Relaxed structures from a DFT study of the Si-terminated fluorite CoSi2(111) / 14.7 O atoms per nm² / Si-terminated fluorite CoSi2(111) junction

They can include metastable forms and reference structures, such as a clean host or a free molecule. Learned potentials proposed many of the starting structures, and made any amorphous part.

The stack (Co42O9Si84), relaxed in r2SCAN under constraints:
135
Lattice="6.5102 0 0 -3.2551 9.3966 0 0 0 42" pbc="T T F"
Si 2.17 0 6.5
Si 5.425 1.879 6.5
Si 2.17 3.759 6.5
Si -1.085 5.638 6.5
Si 2.17 7.517 6.5
Co 0 0 7.267
Co 3.255 1.879 7.267
Co 0 3.759 7.267
Co 3.255 5.638 7.267
Co 0 7.517 7.267
Si 4.34 0 8.034
Si 1.085 1.879 8.034
Si 4.34 3.759 8.034
Si 1.085 5.638 8.034
Si -2.17 7.517 8.034
Si 0 0 9.569
Si 3.255 1.879 9.569
Si 0 3.759 9.569
Si 3.255 5.638 9.569
Si 0 7.517 9.569
Co 4.34 0 10.336
Co 1.085 1.879 10.336
Co 4.34 3.759 10.336
Co 1.085 5.638 10.336
Co -2.17 7.517 10.336
Si 2.17 0 11.103
Si 5.425 1.879 11.103
Si 2.17 3.759 11.103
Si -1.085 5.638 11.103
Si 2.17 7.517 11.103
Si 4.345 0.03 12.635
Si 1.074 1.896 12.644
Si 4.331 3.758 12.55
Si 1.075 5.629 12.639
Si -2.162 7.495 12.639
Co 5.406 1.934 13.443
Co 2.225 3.766 13.439
Co 2.147 7.547 13.398
Co -1.1 9.382 13.391
Co -1.096 5.571 13.452
Si 6.501 0.016 14.132
Si 3.217 1.812 14.128
Si 3.215 5.725 14.098
Si -0.009 7.502 14.115
Si 0.087 3.751 14.195
Co 4.329 3.746 14.894
Si 2.264 0.043 15.715
Si 5.421 1.816 15.774
Si 2.037 3.81 15.767
Si -1.011 5.66 15.798
Si 2.219 7.519 15.757
Co 3.297 5.605 16.306
Co 0.106 0.026 16.432
Co 3.262 1.96 16.422
Co 0.056 7.546 16.364
Co -0.18 3.732 16.591
Si 1.095 1.919 17
Si -2.113 7.52 17.002
Si 1.103 5.65 17.217
Si 1.096 9.363 17.242
Si -1.279 3.933 18.626
Si -3.215 9.346 18.646
O 3.567 3.87 18.84
O 1.583 5.519 18.795
O -2.429 7.755 18.831
O 1.667 9.282 18.862
O -1.045 5.492 19.221
O 0.769 0.816 19.828
O -0.783 2.866 19.792
Si 2.441 4.579 19.828
Si -1.798 6.677 19.952
O 3.358 5.981 20.619
Si 0.432 2.212 20.681
O -0.877 7.523 20.926
Co 1.652 3.731 21.716
Si 2.781 5.69 22.337
Si 2.783 1.914 22.442
Si -0.572 3.888 22.538
Si 5.901 0.033 22.625
Si -0.568 7.587 22.562
Co 0.484 1.937 23.043
Co 3.754 0.077 23.239
Co 3.801 3.819 23.201
Co 0.607 5.672 23.171
Co 3.738 7.561 23.343
Si 1.584 0.085 23.916
Si -1.611 5.707 23.932
Si 4.875 1.95 23.967
Si 1.62 3.739 24.035
Si 1.568 7.575 23.954
Si 3.771 0.06 25.514
Si 0.511 1.936 25.453
Si 3.792 3.816 25.492
Si 0.522 5.694 25.471
Si 3.767 7.574 25.576
Co 1.595 0.073 26.231
Co -1.646 5.695 26.239
Co 4.873 1.936 26.252
Co 1.604 3.809 26.254
Co 1.588 7.565 26.258
Si 5.938 0.054 27.013
Si 2.699 1.937 27.02
Si -0.563 3.818 27.017
Si 2.69 5.685 27.023
Si -0.578 7.581 27.014
Si 1.605 0.058 28.553
Si 4.86 1.937 28.553
Si 1.605 3.816 28.553
Si -1.65 5.696 28.553
Si 1.605 7.575 28.553
Co 5.945 0.058 29.32
Co 2.69 1.937 29.32
Co -0.565 3.816 29.32
Co 2.69 5.696 29.32
Co -0.565 7.575 29.32
Si 3.775 0.058 30.087
Si 0.52 1.937 30.087
Si 3.775 3.816 30.087
Si 0.52 5.696 30.087
Si 3.775 7.575 30.087
Si 5.945 0.058 31.621
Si 2.69 1.937 31.621
Si -0.565 3.816 31.621
Si 2.69 5.696 31.621
Si -0.565 7.575 31.621
Co 3.775 0.058 32.389
Co 0.52 1.937 32.389
Co 3.775 3.816 32.389
Co 0.52 5.696 32.389
Co 3.775 7.575 32.389
Si 1.605 0.058 33.156
Si 4.86 1.937 33.156
Si 1.605 3.816 33.156
Si -1.65 5.696 33.156
Si 1.605 7.575 33.156

The stack (Co43O9Si86), relaxed in r2SCAN under constraints:
138
Lattice="6.5102 0 0 -3.2551 9.3966 0 0 0 42" pbc="T T F"
Si 2.17 0 6.5
Si 5.425 1.879 6.5
Si 2.17 3.759 6.5
Si -1.085 5.638 6.5
Si 2.17 7.517 6.5
Co 0 0 7.267
Co 3.255 1.879 7.267
Co 0 3.759 7.267
Co 3.255 5.638 7.267
Co 0 7.517 7.267
Si 4.34 0 8.034
Si 1.085 1.879 8.034
Si 4.34 3.759 8.034
Si 1.085 5.638 8.034
Si -2.17 7.517 8.034
Si 0 0 9.569
Si 3.255 1.879 9.569
Si 0 3.759 9.569
Si 3.255 5.638 9.569
Si 0 7.517 9.569
Co 4.34 0 10.336
Co 1.085 1.879 10.336
Co 4.34 3.759 10.336
Co 1.085 5.638 10.336
Co -2.17 7.517 10.336
Si 2.17 0 11.103
Si 5.425 1.879 11.103
Si 2.17 3.759 11.103
Si -1.085 5.638 11.103
Si 2.17 7.517 11.103
Si 4.382 3.755 12.543
Si 4.307 0.034 12.644
Si 1.087 1.87 12.642
Si 1.09 5.649 12.631
Si -2.19 7.501 12.634
Co 5.425 1.918 13.436
Co 2.266 3.755 13.394
Co -1.076 5.607 13.427
Co 2.116 7.583 13.432
Co -1.146 9.348 13.456
Si 3.221 5.726 14.044
Si 3.21 1.787 14.126
Si 0.12 3.763 14.109
Si -0.023 7.529 14.246
Si 6.475 0.02 14.253
Co 4.346 3.755 14.881
Si 5.496 1.866 15.735
Si 2.1 3.764 15.712
Si -1.003 5.732 15.7
Si 2.157 7.49 15.75
Si 2.083 0.014 15.795
Co 3.319 5.622 16.274
Co 3.286 1.905 16.36
Co -0.047 3.799 16.391
Co 6.437 0.001 16.719
Co -0.003 7.487 16.74
Si 4.265 0.012 16.953
Si 1.214 5.519 17.223
Si -2.231 7.466 17.244
Si 1.081 1.904 17.259
Si 4.67 4.362 17.656
O 3.779 3.004 18.055
O 1.675 1.882 18.823
O 1.289 5.658 19.032
Si 0.43 7.202 18.967
O 3.826 7.576 19.022
Si 2.822 9.012 18.956
O -1.746 5.091 19.123
Si 2.879 2.785 19.44
O 1.455 8.319 19.54
O -0.241 0.737 20.131
Si -2.072 6.326 20.154
O -0.588 7.052 20.228
O 3.952 1.998 20.377
Si 1.821 4.615 20.504
Si 5.508 1.927 20.989
Co 0.124 3.697 21.92
Co 3.286 5.769 21.929
Si 1.087 5.744 22.55
Si 4.41 3.898 22.599
Si 1.235 1.911 22.714
Si -2.126 7.616 22.733
Si 4.367 0.035 22.825
Co 5.471 1.93 23.298
Co 2.209 0.06 23.421
Co 2.266 3.861 23.37
Co -1.004 5.685 23.393
Co 2.198 7.56 23.423
Si 0.034 0.064 24.178
Si 3.327 1.969 24.169
Si 0.081 3.805 24.228
Si 0.032 7.572 24.194
Si 3.356 5.689 24.265
Si 2.233 0.078 25.714
Si 5.485 1.955 25.681
Si 2.243 3.826 25.691
Si -1.014 5.707 25.702
Si 2.211 7.596 25.712
Co 0.054 0.082 26.462
Co 3.328 1.959 26.463
Co 0.068 3.824 26.467
Co 3.311 5.715 26.484
Co 0.049 7.587 26.483
Si 4.395 0.074 27.227
Si 1.155 1.95 27.235
Si 4.406 3.835 27.244
Si 1.142 5.707 27.247
Si -2.12 7.599 27.239
Si 0.061 0.079 28.775
Si 3.316 1.958 28.775
Si 0.061 3.837 28.775
Si 3.316 5.717 28.775
Si 0.061 7.596 28.775
Co 4.401 0.079 29.542
Co 1.146 1.958 29.542
Co 4.401 3.837 29.542
Co 1.146 5.717 29.542
Co -2.109 7.596 29.542
Si 2.231 0.079 30.309
Si 5.486 1.958 30.309
Si 2.231 3.837 30.309
Si -1.024 5.717 30.309
Si 2.231 7.596 30.309
Si 4.401 0.079 31.844
Si 1.146 1.958 31.844
Si 4.401 3.837 31.844
Si 1.146 5.717 31.844
Si -2.109 7.596 31.844
Co 2.231 0.079 32.611
Co 5.486 1.958 32.611
Co 2.231 3.837 32.611
Co -1.024 5.717 32.611
Co 2.231 7.596 32.611
Si 0.061 0.079 33.378
Si 3.316 1.958 33.378
Si 0.061 3.837 33.378
Si 3.316 5.717 33.378
Si 0.061 7.596 33.378

The stack (Co45O9Si90), relaxed in r2SCAN under constraints:
144
Lattice="6.5102 0 0 -3.2551 9.3966 0 0 0 42" pbc="T T F"
Si 2.17 0 6.5
Si 5.425 1.879 6.5
Si 2.17 3.759 6.5
Si -1.085 5.638 6.5
Si 2.17 7.517 6.5
Co 0 0 7.267
Co 3.255 1.879 7.267
Co 0 3.759 7.267
Co 3.255 5.638 7.267
Co 0 7.517 7.267
Si 4.34 0 8.034
Si 1.085 1.879 8.034
Si 4.34 3.759 8.034
Si 1.085 5.638 8.034
Si -2.17 7.517 8.034
Si 0 0 9.569
Si 3.255 1.879 9.569
Si 0 3.759 9.569
Si 3.255 5.638 9.569
Si 0 7.517 9.569
Co 4.34 0 10.336
Co 1.085 1.879 10.336
Co 4.34 3.759 10.336
Co 1.085 5.638 10.336
Co -2.17 7.517 10.336
Si 2.17 0 11.103
Si 5.425 1.879 11.103
Si 2.17 3.759 11.103
Si -1.085 5.638 11.103
Si 2.17 7.517 11.103
Si 1.096 1.889 12.638
Si 4.326 3.766 12.635
Si 1.075 5.638 12.633
Si -2.168 7.511 12.634
Si 1.085 9.392 12.638
Co 5.425 1.888 13.385
Co 2.161 3.775 13.44
Co -1.094 5.64 13.425
Co 2.173 7.502 13.406
Co -1.083 9.392 13.404
Si 6.507 0.002 14.13
Si 3.248 1.886 14.163
Si -0.005 3.758 14.176
Si 3.249 5.639 14.209
Si 0.003 7.517 14.18
Si 5.41 1.879 15.604
Si -1.089 5.621 15.643
Si 2.156 7.507 15.641
Si 2.183 -0.001 15.659
Si 2.157 3.786 15.712
Co 6.481 0.012 16.459
Co 3.257 1.879 16.476
Co 0.015 7.504 16.526
Co -0.02 3.72 16.553
Co 3.234 5.65 16.645
Si 1.128 1.877 17.081
Si -2.099 7.574 17.11
Si 4.229 3.718 17.23
Si 1.074 5.665 17.219
Si 0.997 9.375 17.212
Co -1.067 5.502 17.944
Co 5.395 1.831 18.036
Co 2.338 7.58 18.096
Si 0.093 0.099 18.675
Si -0.319 3.658 18.881
Si 3.342 5.82 18.981
O -1.758 6.074 19.855
O 2.853 1.526 20.039
O 2.532 4.79 19.951
Si 4.481 1.349 20.055
Si 1.648 0.492 20.309
Si 1.85 7.685 20.276
O 0.265 3.853 20.389
O 0.576 6.493 20.626
O -1.004 8.437 20.582
O 1.484 9.215 20.757
Si 1.344 4.881 21.103
Si -1.043 6.912 21.127
O 4.96 2.178 21.419
O 0.835 1.064 21.584
Si 2.915 6.761 22.338
Si -0.437 1.577 22.431
Co 1.748 5.033 23.244
Co -1.602 6.889 23.253
Si 3.927 4.918 23.87
Si 0.579 6.903 23.905
Si 0.634 3.205 24.041
Si -2.628 8.776 24.057
Si 3.783 1.252 24.16
Co 6.009 1.259 24.53
Co 2.778 3.149 24.744
Co -0.478 5.033 24.731
Co 2.751 6.912 24.663
Co -0.486 8.759 24.724
Si 1.664 1.272 25.502
Si 4.954 3.153 25.509
Si 1.684 8.766 25.486
Si 1.686 5.062 25.588
Si -1.6 6.867 25.594
Si 6.02 1.268 26.995
Si 2.779 3.142 27.034
Si -0.477 5.018 27.035
Si 2.769 6.91 27.031
Si -0.482 8.786 27.023
Co 1.67 1.262 27.777
Co 4.952 3.134 27.786
Co 1.697 5.026 27.811
Co -1.569 6.905 27.808
Co 1.693 8.795 27.769
Si 3.846 1.263 28.549
Si 0.605 3.143 28.568
Si 3.869 5.014 28.567
Si 0.608 6.914 28.566
Si -2.656 8.787 28.565
Si 1.69 1.261 30.097
Si 4.945 3.141 30.097
Si 1.69 5.02 30.097
Si -1.565 6.899 30.097
Si 1.69 8.779 30.097
Co 3.86 1.261 30.864
Co 0.605 3.141 30.864
Co 3.86 5.02 30.864
Co 0.605 6.899 30.864
Co -2.65 8.779 30.864
Si 6.03 1.261 31.631
Si 2.775 3.141 31.631
Si -0.48 5.02 31.631
Si 2.775 6.899 31.631
Si -0.48 8.779 31.631
Si 3.86 1.261 33.166
Si 0.605 3.141 33.166
Si 3.86 5.02 33.166
Si 0.605 6.899 33.166
Si -2.65 8.779 33.166
Co 6.03 1.261 33.933
Co 2.775 3.141 33.933
Co -0.48 5.02 33.933
Co 2.775 6.899 33.933
Co -0.48 8.779 33.933
Si 1.69 1.261 34.7
Si 4.945 3.141 34.7
Si 1.69 5.02 34.7
Si -1.565 6.899 34.7
Si 1.69 8.779 34.7

The stack (Co42O9Si84), relaxed in r2SCAN under constraints:
135
Lattice="6.5102 0 0 -3.2551 9.3966 0 0 0 42" pbc="T T F"
Si 2.17 0 6.5
Si 5.425 1.879 6.5
Si 2.17 3.759 6.5
Si -1.085 5.638 6.5
Si 2.17 7.517 6.5
Co 0 0 7.267
Co 3.255 1.879 7.267
Co 0 3.759 7.267
Co 3.255 5.638 7.267
Co 0 7.517 7.267
Si 4.34 0 8.034
Si 1.085 1.879 8.034
Si 4.34 3.759 8.034
Si 1.085 5.638 8.034
Si -2.17 7.517 8.034
Si 0 0 9.569
Si 3.255 1.879 9.569
Si 0 3.759 9.569
Si 3.255 5.638 9.569
Si 0 7.517 9.569
Co 4.34 0 10.336
Co 1.085 1.879 10.336
Co 4.34 3.759 10.336
Co 1.085 5.638 10.336
Co -2.17 7.517 10.336
Si 2.17 0 11.103
Si 5.425 1.879 11.103
Si 2.17 3.759 11.103
Si -1.085 5.638 11.103
Si 2.17 7.517 11.103
Si 4.328 0.004 12.629
Si 1.099 1.89 12.637
Si 4.349 3.761 12.638
Si 1.086 5.647 12.645
Si -2.171 7.529 12.636
Co 2.165 0.01 13.429
Co 5.433 1.869 13.388
Co 2.182 3.769 13.415
Co -1.091 5.655 13.416
Co 2.164 7.531 13.406
Si 0.002 3.773 14.144
Si 3.249 1.887 14.189
Si 3.259 5.645 14.179
Si -0.018 7.532 14.189
Si -3.237 9.393 14.192
Si 5.451 1.839 15.586
Si 2.176 7.569 15.62
Si 2.15 0.011 15.724
Si 2.192 3.774 15.712
Si -1.126 5.672 15.713
Co -0.022 3.757 16.408
Co 3.254 1.907 16.498
Co 3.229 5.709 16.505
Co 0.061 7.548 16.485
Co -3.222 9.337 16.597
Si 1.056 5.571 17.036
Si 4.29 0.048 17.216
Si 1.131 1.948 17.205
Si 4.374 3.829 17.224
Si -2.164 7.502 17.324
Co 5.478 1.857 17.843
Co 2.076 7.463 18.003
O -1.102 7.469 18.604
O 4.299 4.475 18.909
Si 6.056 0.061 18.984
Si 2.972 5.619 19.144
O 1.821 4.491 19.536
Si 0.318 7.285 19.452
Si 4.936 2.978 19.615
O 0.249 0.3 20.446
O 3.681 2.495 20.536
O 0.022 5.994 20.501
O 3.494 6.326 20.53
O 0.322 8.488 20.574
O -0.395 3.443 20.706
Si 0.849 4.579 20.87
Si 0.367 0.599 22.084
Si 3.313 2.615 22.136
Si 3.33 6.318 22.159
Si 0.364 8.318 22.212
Co -0.81 2.786 22.699
Co -0.84 6.2 22.725
Co 2.012 4.459 22.801
Co 2.49 0.695 23.086
Co 2.492 8.255 23.135
Si 4.71 0.87 23.331
Si 4.281 4.467 23.44
Si -1.816 8.11 23.373
Si 1.233 2.502 23.534
Si 1.24 6.413 23.553
Si 5.401 2.612 24.999
Si -1.125 6.292 25.01
Si 2.089 4.444 25.11
Si 2.014 0.693 25.217
Si 2.011 8.171 25.253
Co 4.221 0.727 25.649
Co -2.303 8.164 25.685
Co 0.993 2.571 25.849
Co 4.269 4.443 25.757
Co 0.979 6.303 25.854
Si -0.129 0.687 26.577
Si 3.192 2.586 26.579
Si -0.103 4.437 26.586
Si 3.186 6.29 26.587
Si -0.133 8.207 26.579
Si 4.241 0.681 28.104
Si 0.986 2.561 28.104
Si 4.241 4.44 28.104
Si 0.986 6.319 28.104
Si -2.269 8.199 28.104
Co -0.099 0.681 28.871
Co 3.156 2.561 28.871
Co -0.099 4.44 28.871
Co 3.156 6.319 28.871
Co -0.099 8.199 28.871
Si 2.071 0.681 29.638
Si 5.326 2.561 29.638
Si 2.071 4.44 29.638
Si -1.184 6.319 29.638
Si 2.071 8.199 29.638
Si -0.099 0.681 31.173
Si 3.156 2.561 31.173
Si -0.099 4.44 31.173
Si 3.156 6.319 31.173
Si -0.099 8.199 31.173
Co 2.071 0.681 31.94
Co 5.326 2.561 31.94
Co 2.071 4.44 31.94
Co -1.184 6.319 31.94
Co 2.071 8.199 31.94
Si 4.241 0.681 32.707
Si 0.986 2.561 32.707
Si 4.241 4.44 32.707
Si 0.986 6.319 32.707
Si -2.269 8.199 32.707

The stack (Co42O9Si84), relaxed in r2SCAN under constraints:
135
Lattice="6.5102 0 0 -3.2551 9.3966 0 0 0 42" pbc="T T F"
Si 2.17 0 6.5
Si 5.425 1.879 6.5
Si 2.17 3.759 6.5
Si -1.085 5.638 6.5
Si 2.17 7.517 6.5
Co 0 0 7.267
Co 3.255 1.879 7.267
Co 0 3.759 7.267
Co 3.255 5.638 7.267
Co 0 7.517 7.267
Si 4.34 0 8.034
Si 1.085 1.879 8.034
Si 4.34 3.759 8.034
Si 1.085 5.638 8.034
Si -2.17 7.517 8.034
Si 0 0 9.569
Si 3.255 1.879 9.569
Si 0 3.759 9.569
Si 3.255 5.638 9.569
Si 0 7.517 9.569
Co 4.34 0 10.336
Co 1.085 1.879 10.336
Co 4.34 3.759 10.336
Co 1.085 5.638 10.336
Co -2.17 7.517 10.336
Si 2.17 0 11.103
Si 5.425 1.879 11.103
Si 2.17 3.759 11.103
Si -1.085 5.638 11.103
Si 2.17 7.517 11.103
Si 4.356 3.745 12.542
Si 4.325 0.021 12.638
Si 1.083 1.889 12.636
Si 1.095 5.653 12.631
Si -2.184 7.504 12.635
Co 5.419 1.9 13.446
Co 2.242 3.775 13.419
Co -1.093 5.584 13.413
Co -1.136 9.386 13.417
Co 2.148 7.569 13.469
Si 3.216 1.824 14.122
Si 0.11 3.759 14.092
Si 3.225 5.724 14.115
Si -0.042 7.5 14.086
Si 6.497 0.013 14.261
Co 4.366 3.761 14.86
Si 2.182 0.061 15.73
Si 2.081 3.818 15.747
Si -0.996 5.718 15.735
Si 5.425 1.801 15.751
Si 2.282 7.496 15.84
Co -0.085 3.731 16.325
Co 3.323 5.589 16.325
Co 0.092 7.599 16.319
Co 3.277 2.021 16.453
Co 0.041 0.003 16.738
Si 1.124 1.934 17.004
Si 4.252 0.078 17.13
Si -2.03 7.504 17.129
Si 1.1 5.617 17.179
Si 3.773 2.373 18.621
O -1.931 6.767 18.597
O 1.119 5.23 18.784
Si 6.014 0.095 18.945
O 4.314 0.613 18.888
O 2.537 3.043 19.476
O 5.053 3.016 19.459
O 2.639 8.075 19.752
O 0.19 1.156 19.993
Si 3.764 6.919 19.985
Si 1.846 4.451 20.056
O 3.117 5.494 20.364
Si -0.371 2.574 20.614
O -1.67 7.428 21.073
Co 0.625 3.961 21.9
Si 1.7 2.057 22.652
Si 4.863 4 22.666
Si 1.644 5.851 22.682
Si -1.647 7.7 22.695
Si 4.842 0.163 22.755
Co -0.557 2.081 23.201
Co 2.691 0.201 23.398
Co 2.737 3.926 23.399
Co -0.512 5.78 23.399
Co 2.675 7.698 23.446
Si 0.513 0.207 24.082
Si 3.825 2.069 24.131
Si 3.807 5.833 24.116
Si 0.495 7.702 24.128
Si 0.562 3.881 24.22
Si -0.554 2.064 25.612
Si 2.704 0.192 25.674
Si 2.725 3.944 25.678
Si -0.56 5.827 25.672
Si 2.698 7.711 25.704
Co 0.529 0.208 26.403
Co 3.812 2.065 26.422
Co 0.531 3.939 26.433
Co 3.782 5.832 26.426
Co 0.521 7.704 26.432
Si 4.874 0.183 27.181
Si 1.634 2.069 27.191
Si 4.874 3.949 27.192
Si 1.612 5.823 27.191
Si -1.648 7.718 27.183
Si 0.536 0.191 28.725
Si 3.791 2.07 28.725
Si 0.536 3.949 28.725
Si 3.791 5.829 28.725
Si 0.535 7.708 28.725
Co 4.876 0.191 29.493
Co 1.621 2.07 29.493
Co 4.876 3.949 29.493
Co 1.621 5.829 29.493
Co -1.635 7.708 29.493
Si 2.706 0.191 30.26
Si -0.55 2.07 30.26
Si 2.706 3.949 30.26
Si -0.55 5.829 30.26
Si 2.706 7.708 30.26
Si 4.876 0.191 31.794
Si 1.621 2.07 31.794
Si 4.876 3.949 31.794
Si 1.621 5.829 31.794
Si -1.635 7.708 31.794
Co 2.706 0.191 32.562
Co -0.55 2.07 32.562
Co 2.706 3.949 32.562
Co -0.55 5.829 32.562
Co 2.706 7.708 32.562
Si 0.536 0.191 33.329
Si 3.791 2.07 33.329
Si 0.536 3.949 33.329
Si 3.791 5.829 33.329
Si 0.535 7.708 33.329

The stack (Co45O9Si90), relaxed in r2SCAN under constraints:
144
Lattice="6.5102 0 0 -3.2551 9.3966 0 0 0 42" pbc="T T F"
Si 2.17 0 6.5
Si 5.425 1.879 6.5
Si 2.17 3.759 6.5
Si -1.085 5.638 6.5
Si 2.17 7.517 6.5
Co 0 0 7.267
Co 3.255 1.879 7.267
Co 0 3.759 7.267
Co 3.255 5.638 7.267
Co 0 7.517 7.267
Si 4.34 0 8.034
Si 1.085 1.879 8.034
Si 4.34 3.759 8.034
Si 1.085 5.638 8.034
Si -2.17 7.517 8.034
Si 0 0 9.569
Si 3.255 1.879 9.569
Si 0 3.759 9.569
Si 3.255 5.638 9.569
Si 0 7.517 9.569
Co 4.34 0 10.336
Co 1.085 1.879 10.336
Co 4.34 3.759 10.336
Co 1.085 5.638 10.336
Co -2.17 7.517 10.336
Si 2.17 0 11.103
Si 5.425 1.879 11.103
Si 2.17 3.759 11.103
Si -1.085 5.638 11.103
Si 2.17 7.517 11.103
Si 1.101 1.892 12.631
Si 4.332 3.76 12.632
Si 1.074 5.638 12.631
Si -2.169 7.516 12.63
Si 1.084 9.393 12.637
Co 2.17 0.002 13.41
Co 5.435 1.882 13.385
Co 2.166 3.774 13.449
Co -1.102 5.639 13.426
Co 2.17 7.506 13.406
Si 3.252 9.394 14.139
Si 3.255 1.888 14.161
Si -0.004 3.76 14.165
Si 3.246 5.643 14.203
Si -0.004 7.516 14.17
Si 5.419 1.88 15.589
Si -1.091 5.619 15.643
Si 2.153 7.506 15.631
Si 2.182 0.003 15.658
Si 2.165 3.791 15.719
Co 6.478 0.001 16.499
Co 3.284 1.889 16.493
Co -0.016 3.721 16.548
Co 0.005 7.492 16.514
Co 3.226 5.683 16.67
Si 1.172 1.872 17.105
Si -2.117 7.579 17.094
Si 0.999 9.387 17.132
Si 4.255 3.738 17.179
Si 1.057 5.651 17.198
Co 5.512 1.82 18.001
Co -1.08 5.502 17.981
Co 2.181 7.597 18.135
Si -3.084 9.382 18.736
Si -0.235 3.679 18.853
Si 3.296 5.85 18.975
O -1.843 6.294 19.85
Si 4.64 1.594 19.867
O 2.624 4.767 20.004
O 3.041 1.409 20.054
Si 1.299 7.556 20.089
Si 1.932 0.256 20.291
O 0.419 3.577 20.36
O 0.5 6.112 20.647
O -0.334 8.279 20.586
Si 1.422 4.651 21.148
Si -1.028 6.711 21.238
O 5.205 1.479 21.38
O 2.254 7.75 21.435
O 1.163 0.636 21.656
Si -0.146 1.151 22.487
Si 2.841 6.65 22.563
Co 1.787 4.838 23.282
Co -1.612 6.686 23.288
Si 3.967 4.68 23.949
Si 0.667 2.963 24.029
Si 0.596 6.657 24.065
Si 3.833 1.007 24.223
Si -2.575 8.525 24.197
Co 6.061 0.995 24.586
Co 2.81 2.91 24.781
Co -0.439 4.781 24.78
Co 2.807 6.657 24.809
Co -0.436 8.517 24.823
Si 1.714 1.042 25.574
Si 5.001 2.896 25.553
Si 1.727 8.525 25.577
Si 1.725 4.798 25.657
Si -1.538 6.61 25.671
Si 6.071 1.024 27.067
Si 2.823 2.898 27.088
Si -0.434 4.768 27.099
Si 2.817 6.654 27.139
Si -0.436 8.54 27.113
Co 1.72 1.024 27.847
Co 4.994 2.885 27.84
Co 1.733 4.767 27.886
Co -1.517 6.656 27.892
Co 1.743 8.555 27.851
Si 3.892 1.023 28.625
Si 0.642 2.892 28.643
Si 3.912 4.76 28.636
Si 0.658 6.666 28.639
Si -2.605 8.544 28.639
Si 1.737 1.014 30.17
Si 4.992 2.894 30.17
Si 1.737 4.773 30.17
Si -1.518 6.652 30.17
Si 1.737 8.532 30.17
Co 3.907 1.014 30.937
Co 0.652 2.894 30.937
Co 3.907 4.773 30.937
Co 0.652 6.652 30.937
Co -2.603 8.532 30.937
Si 6.077 1.014 31.704
Si 2.822 2.894 31.704
Si -0.433 4.773 31.704
Si 2.822 6.652 31.704
Si -0.433 8.532 31.704
Si 3.907 1.014 33.239
Si 0.652 2.894 33.239
Si 3.907 4.773 33.239
Si 0.652 6.652 33.239
Si -2.603 8.532 33.239
Co 6.077 1.014 34.006
Co 2.822 2.894 34.006
Co -0.433 4.773 34.006
Co 2.822 6.652 34.006
Co -0.433 8.532 34.006
Si 1.737 1.014 34.773
Si 4.992 2.894 34.773
Si 1.737 4.773 34.773
Si -1.518 6.652 34.773
Si 1.737 8.532 34.773
